Relaxed structures from a DFT study of the reaction O-H* + B2H6 → O-B2H5* + H2 (first ligand exchange) on hydroxylated α-Al2O3(0001), with 15.3 bridging OH per nm²

They can include metastable forms and reference structures, such as a clean host or a free molecule. Learned potentials proposed many of the starting structures, and made any amorphous part.

A slab (Al49B2H25O84), relaxed in r2SCAN+rVV10 with the first 35 atoms held:
160
Lattice="12.5758 0 0 -6.2879 10.891 0 0 0 25" pbc="T T F"
Al 0.001 0 6
Al 8.085 1.556 6
Al 3.594 3.112 6
Al -0.897 4.668 6
Al 7.187 6.224 6
Al 2.696 7.78 6
Al -1.796 9.335 6
O 11.002 0.59 6.137
O 1.299 1.069 6.137
O 3.871 1.453 6.137
O 6.511 2.146 6.137
O 9.383 2.625 6.137
O -0.621 3.009 6.137
O 2.019 3.702 6.137
O 4.892 4.181 6.137
O 7.464 4.565 6.137
O -2.472 5.258 6.137
O 0.401 5.737 6.137
O 2.972 6.121 6.137
O 5.612 6.814 6.137
O -4.091 7.293 6.137
O -1.519 7.677 6.137
O 1.121 8.369 6.137
O 3.994 8.848 6.137
O 6.565 9.233 6.137
O -3.37 9.925 6.137
O -0.498 10.404 6.137
O 2.074 10.788 6.137
Al 5.39 1.038 7.002
Al 0.899 2.594 7.002
Al 8.984 4.149 7.002
Al 4.492 5.705 7.002
Al 0.001 7.261 7.002
Al -4.49 8.817 7.002
Al 3.594 10.373 7.002
Al 2.695 0.519 7.28
Al 10.78 2.075 7.28
Al 6.289 3.631 7.28
Al 1.798 5.187 7.282
Al -2.694 6.742 7.281
Al 5.391 8.299 7.281
Al 0.899 9.855 7.28
O 4.277 0.065 8.28
O 6.789 0.559 8.278
O 9.598 0.933 8.277
O -0.215 1.622 8.279
O 2.298 2.115 8.276
O 5.106 2.489 8.278
O 7.868 3.177 8.28
O 10.382 3.671 8.276
O 0.615 4.047 8.279
O 3.375 4.735 8.284
O 5.889 5.227 8.276
O 8.699 5.6 8.278
O -1.112 6.289 8.283
O 1.4 6.783 8.281
O 4.204 7.154 8.283
O 6.97 7.845 8.278
O -3.091 8.338 8.278
O -0.281 8.712 8.281
O 2.477 9.401 8.281
O 4.992 9.895 8.277
O -4.774 10.268 8.278
Al 3.595 3.11 9.15
Al -1.794 9.334 9.149
Al 0.002 0 9.151
Al 8.087 1.555 9.15
Al -0.897 4.665 9.15
Al 7.186 6.222 9.15
Al 2.694 7.782 9.151
Al 5.39 1.038 9.611
Al 0.897 2.593 9.611
Al 8.98 4.151 9.611
Al 4.486 5.706 9.615
Al 0 7.261 9.613
Al -4.493 8.818 9.61
Al 3.593 10.376 9.611
O 8.361 0.123 10.461
O 11.187 0.481 10.466
O 1.114 0.965 10.464
O 3.871 1.674 10.462
O 6.696 2.033 10.468
O 9.198 2.522 10.465
O -0.622 3.236 10.459
O 2.206 3.586 10.464
O 4.707 4.074 10.463
O 7.462 4.788 10.461
O -2.286 5.147 10.463
O 0.222 5.639 10.478
O 2.957 6.343 10.485
O 5.798 6.701 10.462
O 8.297 7.187 10.461
O -1.518 7.9 10.467
O 1.303 8.254 10.48
O 3.81 8.742 10.456
O 6.565 9.459 10.46
O -3.185 9.814 10.464
O -0.68 10.299 10.468
Al 2.696 0.517 11.388
Al 10.783 2.077 11.387
Al 6.292 3.629 11.387
Al 1.802 5.168 11.397
Al -2.704 6.74 11.382
Al 5.402 8.3 11.388
Al 0.905 9.854 11.386
Al 12.555 0.023 11.724
Al 8.065 1.578 11.721
Al 3.578 3.126 11.719
Al -0.92 4.694 11.72
Al 7.16 6.243 11.722
Al 2.7 7.806 11.718
Al -1.82 9.354 11.715
O 4.24 7.326 12.543
O 6.946 0.439 12.616
H 4.818 0.607 12.648
O 9.606 1.104 12.567
O -0.421 1.546 12.624
O 2.446 2 12.604
H 0.335 2.158 12.647
O 5.117 2.649 12.566
O 7.662 3.097 12.626
O -2.041 3.562 12.608
O 0.624 4.224 12.556
O 3.173 4.646 12.617
O 6.036 5.109 12.606
H 3.917 5.271 12.646
O 8.701 5.764 12.562
O -1.335 6.216 12.62
H -0.626 6.877 12.634
O 6.772 7.769 12.621
O -2.951 8.226 12.6
H 7.528 8.379 12.646
O -0.284 8.881 12.598
O 2.278 9.326 12.609
O 5.136 9.784 12.599
O -4.767 10.437 12.564
O -2.216 10.874 12.627
H 8.413 3.714 12.65
O 1.616 6.693 12.706
H 3.032 9.939 12.65
H 7.362 0.164 13.436
H 2.823 1.724 13.443
H -1.651 3.281 13.439
H 6.421 4.834 13.441
H -2.58 7.95 13.441
H 5.485 9.504 13.448
H 9.774 1.358 13.475
H 5.283 2.905 13.473
H 0.78 4.463 13.472
H 8.874 6.011 13.47
H 4.376 7.549 13.465
H -0.196 9.274 13.467
H -4.601 10.678 13.475
B 1.543 6.594 14.046
H 0.744 5.886 14.598
H 2.776 6.328 14.695
H 1.504 7.836 14.672
H 3.42 8.2 15.07
B 2.54 7.423 15.295
H 2.221 7.169 16.413

A slab (Al49B2H25O84), relaxed in r2SCAN+rVV10 with the first 35 atoms held:
160
Lattice="12.5758 0 0 -6.2879 10.891 0 0 0 25" pbc="T T F"
Al 0.001 0 6
Al 8.085 1.556 6
Al 3.594 3.112 6
Al -0.897 4.668 6
Al 7.187 6.224 6
Al 2.696 7.78 6
Al -1.796 9.335 6
O 11.002 0.59 6.137
O 1.299 1.069 6.137
O 3.871 1.453 6.137
O 6.511 2.146 6.137
O 9.383 2.625 6.137
O -0.621 3.009 6.137
O 2.019 3.702 6.137
O 4.892 4.181 6.137
O 7.464 4.565 6.137
O -2.472 5.258 6.137
O 0.401 5.737 6.137
O 2.972 6.121 6.137
O 5.612 6.814 6.137
O -4.091 7.293 6.137
O -1.519 7.677 6.137
O 1.121 8.369 6.137
O 3.994 8.848 6.137
O 6.565 9.233 6.137
O -3.37 9.925 6.137
O -0.498 10.404 6.137
O 2.074 10.789 6.137
Al 5.391 1.038 7.002
Al 0.899 2.594 7.002
Al 8.984 4.149 7.002
Al 4.492 5.705 7.002
Al 0.001 7.261 7.002
Al -4.491 8.817 7.002
Al 3.594 10.373 7.002
Al 2.694 0.518 7.283
Al 10.781 2.071 7.28
Al 6.291 3.63 7.278
Al 1.797 5.192 7.282
Al -2.695 6.744 7.275
Al 5.387 8.299 7.283
Al 0.903 9.851 7.28
O 4.275 0.069 8.284
O 6.789 0.556 8.275
O 9.602 0.931 8.276
O -0.211 1.622 8.281
O 2.298 2.125 8.297
O 5.11 2.492 8.287
O 7.869 3.173 8.28
O 10.379 3.668 8.272
O 0.623 4.042 8.287
O 3.381 4.723 8.285
O 5.889 5.218 8.285
O 8.695 5.598 8.275
O -1.127 6.291 8.26
O 1.4 6.784 8.274
O 4.21 7.151 8.278
O 6.97 7.846 8.279
O -3.096 8.342 8.275
O -0.289 8.715 8.274
O 2.48 9.398 8.278
O 4.997 9.895 8.275
O -4.773 10.273 8.281
Al 8.094 1.543 9.148
Al 3.603 3.112 9.15
Al -0.91 4.672 9.131
Al 7.189 6.225 9.146
Al 0 0.001 9.153
Al 2.701 7.781 9.188
Al -1.801 9.333 9.153
Al 5.396 1.024 9.608
Al 0.901 2.602 9.625
Al 8.976 4.14 9.606
Al 4.493 5.712 9.609
Al -0.011 7.28 9.593
Al -4.495 8.819 9.613
Al 3.596 10.354 9.617
O 0.155 5.633 10.398
O 2.98 6.309 10.448
O -1.531 7.899 10.449
O 8.365 0.11 10.461
O 11.193 0.476 10.465
O 1.124 0.975 10.478
O 3.865 1.676 10.459
O 6.708 2.022 10.453
O 9.197 2.511 10.464
O -0.629 3.224 10.457
O 2.223 3.627 10.546
O 4.701 4.082 10.517
O 7.463 4.785 10.464
O -2.308 5.135 10.46
O 5.806 6.699 10.464
O 8.304 7.186 10.462
O 1.306 8.238 10.456
O 3.805 8.734 10.462
O 6.568 9.462 10.466
O -3.186 9.811 10.471
O -0.68 10.292 10.467
Al 1.678 5.269 11.31
Al 2.7 0.503 11.392
Al 10.779 2.059 11.388
Al 6.326 3.609 11.358
Al -2.682 6.735 11.383
Al 5.37 8.307 11.387
Al 0.922 9.821 11.382
Al 12.56 0.024 11.73
Al 8.072 1.551 11.723
Al 3.604 3.079 11.721
Al -0.947 4.657 11.7
Al 7.174 6.264 11.71
Al -1.804 9.341 11.727
Al 2.616 7.68 11.832
O 5.17 2.611 12.52
O 4.255 7.332 12.545
O -0.259 8.859 12.541
O 6.948 0.426 12.613
H 4.854 0.562 12.628
O 9.61 1.086 12.562
O -0.423 1.545 12.631
O 2.481 2.013 12.641
O 7.669 3.091 12.619
O 10.514 3.54 12.605
O 0.61 4.217 12.553
O 6.036 5.113 12.61
O 8.7 5.766 12.569
O -1.301 6.191 12.601
O 1.625 6.483 12.618
H -0.496 6.746 12.623
O 6.772 7.772 12.624
O -2.927 8.209 12.615
H 7.525 8.385 12.65
O 2.266 9.281 12.635
O 5.141 9.792 12.609
H 3.052 9.852 12.644
O -4.759 10.446 12.574
O -2.211 10.868 12.623
H 0.309 2.181 12.688
H 8.439 3.686 12.651
H 4.441 5.077 12.717
O 3.56 4.611 12.942
H 0.687 4.845 13.281
H 7.347 0.103 13.425
H 5.454 2.632 13.432
H -1.654 3.276 13.434
H 6.436 4.81 13.43
H -2.516 7.917 13.432
H 5.504 9.493 13.445
H 9.794 1.312 13.472
H 2.852 1.689 13.465
H 8.861 6.043 13.47
H 4.402 7.498 13.474
H -0.017 8.944 13.461
H -4.6 10.678 13.489
B 3.265 4.992 14.253
H 1.983 5.206 14.558
H 3.938 5.834 14.757
H 1.432 3.305 15.011
H 3.359 3.882 15.096
B 2.149 4.188 15.355
H 2.135 4.638 16.455
